Relaxed surfaces of La5Pd2Sb (I4/mcm)

Miller indices refer to the conventional cell with roughly a = 8.2 Å, c = 14.3 Å. A slab's termination, or an adsorbate's site, needn't be the most stable one. Unless it was free, the lattice is the bulk crystal's, which may come from another functional.

A (001) slab (20 La, 8 Pd and 4 Sb atoms), relaxed in RPBE with the first 16 atoms held:
32
Lattice="8.3936 0 0 0 8.3936 0 0 0 28.1524" pbc="T T F"
La 0 0 11.33
Pd 3.073 1.124 11.33
Pd 7.27 3.073 11.33
La 4.197 4.197 11.33
Pd 1.124 5.321 11.33
Pd 5.321 7.27 11.33
La 5.519 1.322 13.312
La 1.322 2.874 13.312
La 7.071 5.519 13.312
La 2.874 7.071 13.312
Sb 0 0 14.841
Sb 4.197 4.197 14.841
La 2.874 1.322 16.369
La 7.071 2.874 16.369
La 1.322 5.519 16.369
La 5.519 7.071 16.369
Sb 0 0 8.081
Sb 4.197 4.197 8.081
La 5.656 1.459 9.284
La 1.459 2.738 9.284
La 6.934 5.656 9.284
La 2.738 6.934 9.284
La 0 0 18.171
La 4.197 4.197 18.171
Pd 5.295 1.098 18.509
Pd 1.098 3.099 18.509
Pd 7.296 5.295 18.509
Pd 3.099 7.296 18.509
La 2.775 1.422 20.241
La 6.972 2.775 20.241
La 1.422 5.619 20.241
La 5.619 6.972 20.241

A (001) slab with H added as an adsorbate (1 H, 20 La, 8 Pd and 4 Sb atoms), relaxed in RPBE with the first 22 atoms held:
33
Lattice="8.3936 0 0 0 8.3936 0 0 0 28.1524" pbc="T T F"
Sb 0 0 6.831
Sb 4.197 4.197 6.831
La 5.656 1.459 8.034
La 1.459 2.738 8.034
La 6.934 5.656 8.034
La 2.738 6.934 8.034
La 0 0 10.08
Pd 3.073 1.124 10.08
Pd 7.27 3.073 10.08
La 4.197 4.197 10.08
Pd 1.124 5.321 10.08
Pd 5.321 7.27 10.08
La 5.519 1.322 12.062
La 1.322 2.874 12.062
La 7.071 5.519 12.062
La 2.874 7.071 12.062
Sb 0 0 13.591
Sb 4.197 4.197 13.591
La 2.874 1.322 15.119
La 7.071 2.874 15.119
La 1.322 5.519 15.119
La 5.519 7.071 15.119
La 4.194 4.089 16.957
Pd 3.09 7.287 17.025
La 8.286 8.391 16.957
Pd 5.301 1.104 17.317
Pd 1.122 3.085 17.285
Pd 7.282 5.319 17.285
La 7.074 2.877 18.996
La 1.633 5.83 19.024
La 2.77 1.253 19.061
La 5.45 6.967 19.061
H 3.245 7.442 20.158

A (001) slab with H added as an adsorbate (1 H, 20 La, 8 Pd and 4 Sb atoms), relaxed in RPBE with the first 26 atoms held:
33
Lattice="8.3936 0 0 0 8.3936 0 0 0 28.1524" pbc="T T F"
La 2.775 1.422 6.661
La 6.972 2.775 6.661
La 1.422 5.619 6.661
La 5.619 6.972 6.661
Pd 5.295 1.098 8.393
Pd 1.098 3.099 8.393
Pd 7.296 5.295 8.393
Pd 3.099 7.296 8.393
La 0 0 8.731
La 4.197 4.197 8.731
La 2.874 1.322 10.533
La 7.071 2.874 10.533
La 1.322 5.519 10.533
La 5.519 7.071 10.533
Sb 0 0 12.062
Sb 4.197 4.197 12.062
La 5.519 1.322 13.591
La 1.322 2.874 13.591
La 7.071 5.519 13.591
La 2.874 7.071 13.591
La 0 0 15.572
Pd 3.073 1.124 15.572
Pd 7.27 3.073 15.572
La 4.197 4.197 15.572
Pd 1.124 5.321 15.572
Pd 5.321 7.27 15.572
La 5.525 1.327 17.59
La 1.366 2.777 17.751
La 6.974 5.562 17.751
La 2.43 6.625 17.795
H 0.756 4.953 18.589
Sb 8.258 0.023 18.841
Sb 4.221 4.06 18.84

A (001) slab with H added as an adsorbate (1 H, 20 La, 8 Pd and 4 Sb atoms), relaxed in RPBE with the first 22 atoms held:
33
Lattice="8.3936 0 0 0 8.3936 0 0 0 28.1524" pbc="T T F"
Sb 0 0 6.831
Sb 4.197 4.197 6.831
La 5.656 1.459 8.034
La 1.459 2.738 8.034
La 6.934 5.656 8.034
La 2.738 6.934 8.034
La 0 0 10.08
Pd 3.073 1.124 10.08
Pd 7.27 3.073 10.08
La 4.197 4.197 10.08
Pd 1.124 5.321 10.08
Pd 5.321 7.27 10.08
La 5.519 1.322 12.062
La 1.322 2.874 12.062
La 7.071 5.519 12.062
La 2.874 7.071 12.062
Sb 0 0 13.591
Sb 4.197 4.197 13.591
La 2.874 1.322 15.119
La 7.071 2.874 15.119
La 1.322 5.519 15.119
La 5.519 7.071 15.119
La 4.06 4.279 16.891
La 0.056 0.028 17.053
Pd 7.248 5.22 17.136
Pd 5.322 1.049 17.243
Pd 1.091 3.076 17.335
Pd 3.082 7.28 17.324
La 6.875 2.853 18.943
La 2.942 1.437 18.986
La 1.279 5.674 19.046
La 5.753 6.909 19.005
H 8.13 7.589 19.294

A (001) slab with H added as an adsorbate (1 H, 20 La, 8 Pd and 4 Sb atoms), relaxed in RPBE with the first 22 atoms held:
33
Lattice="8.3936 0 0 0 8.3936 0 0 0 28.1524" pbc="T T F"
Sb 0 0 6.831
Sb 4.197 4.197 6.831
La 5.656 1.459 8.034
La 1.459 2.738 8.034
La 6.934 5.656 8.034
La 2.738 6.934 8.034
La 0 0 10.08
Pd 3.073 1.124 10.08
Pd 7.27 3.073 10.08
La 4.197 4.197 10.08
Pd 1.124 5.321 10.08
Pd 5.321 7.27 10.08
La 5.519 1.322 12.062
La 1.322 2.874 12.062
La 7.071 5.519 12.062
La 2.874 7.071 12.062
Sb 0 0 13.591
Sb 4.197 4.197 13.591
La 2.874 1.322 15.119
La 7.071 2.874 15.119
La 1.322 5.519 15.119
La 5.519 7.071 15.119
La 0 0 16.918
La 4.197 4.197 16.925
Pd 5.264 1.116 17.273
Pd 1.116 3.13 17.273
Pd 7.277 5.264 17.273
Pd 3.13 7.277 17.273
La 2.711 1.372 18.99
La 7.022 2.711 18.99
La 1.372 5.682 18.99
La 5.682 7.022 18.99
H 0 0 19.366
